Relaxed surfaces of Rb4La4ReTa7O28 (Cm)

Miller indices refer to the conventional cell with roughly a = 10.9 Å, b = 10.9 Å, c = 11.2 Å, beta = 90.1°. A slab's termination, or an adsorbate's site, needn't be the most stable one. Unless it was free, the lattice is the bulk crystal's, which may come from another functional.

A (001) slab (4 La, 28 O, 4 Rb, 1 Re and 7 Ta atoms), relaxed in r2SCAN with the first 24 atoms held:
44
Lattice="7.783 0 0 0.0357 7.7829 0 0 0 26.9101" pbc="T T F"
O 5.909 3.935 11.427
O 3.962 5.891 11.427
O 1.97 0.053 11.467
O 0.062 1.969 11.467
O 5.893 0.05 11.762
O 3.945 2.001 11.778
O 2.019 3.936 11.778
O 0.077 5.893 11.762
O 4.16 4.141 13.447
La 1.981 1.972 13.495
La 5.928 2.068 13.492
O 7.671 3.733 13.451
La 5.873 5.846 13.502
La 2.095 5.918 13.492
O 3.768 7.654 13.451
O 0.21 0.209 13.565
O 5.856 0.065 15.108
O 3.957 2.022 15.145
O 2.04 3.948 15.145
O 0.092 5.856 15.108
O 2.009 0.079 15.475
O 0.088 2.009 15.475
O 5.907 3.944 15.461
O 3.971 5.888 15.461
Rb 1.918 1.91 8.547
Rb 5.791 5.765 8.578
O 4.047 0.19 9.437
O 3.814 3.797 9.423
O 0.209 4.046 9.437
O 7.724 7.689 9.396
Ta 0.022 0.022 11.155
Ta 3.942 0.065 11.207
Ta 0.083 3.942 11.207
Ta 3.946 3.928 11.191
Re 0.04 0.04 15.577
Ta 3.951 0.083 15.711
Ta 3.963 3.945 15.732
Ta 0.101 3.951 15.711
O 7.687 7.652 17.269
O 4.101 0.185 17.485
O 3.849 3.831 17.507
O 0.203 4.1 17.485
Rb 5.979 2.137 18.264
Rb 2.164 5.969 18.264
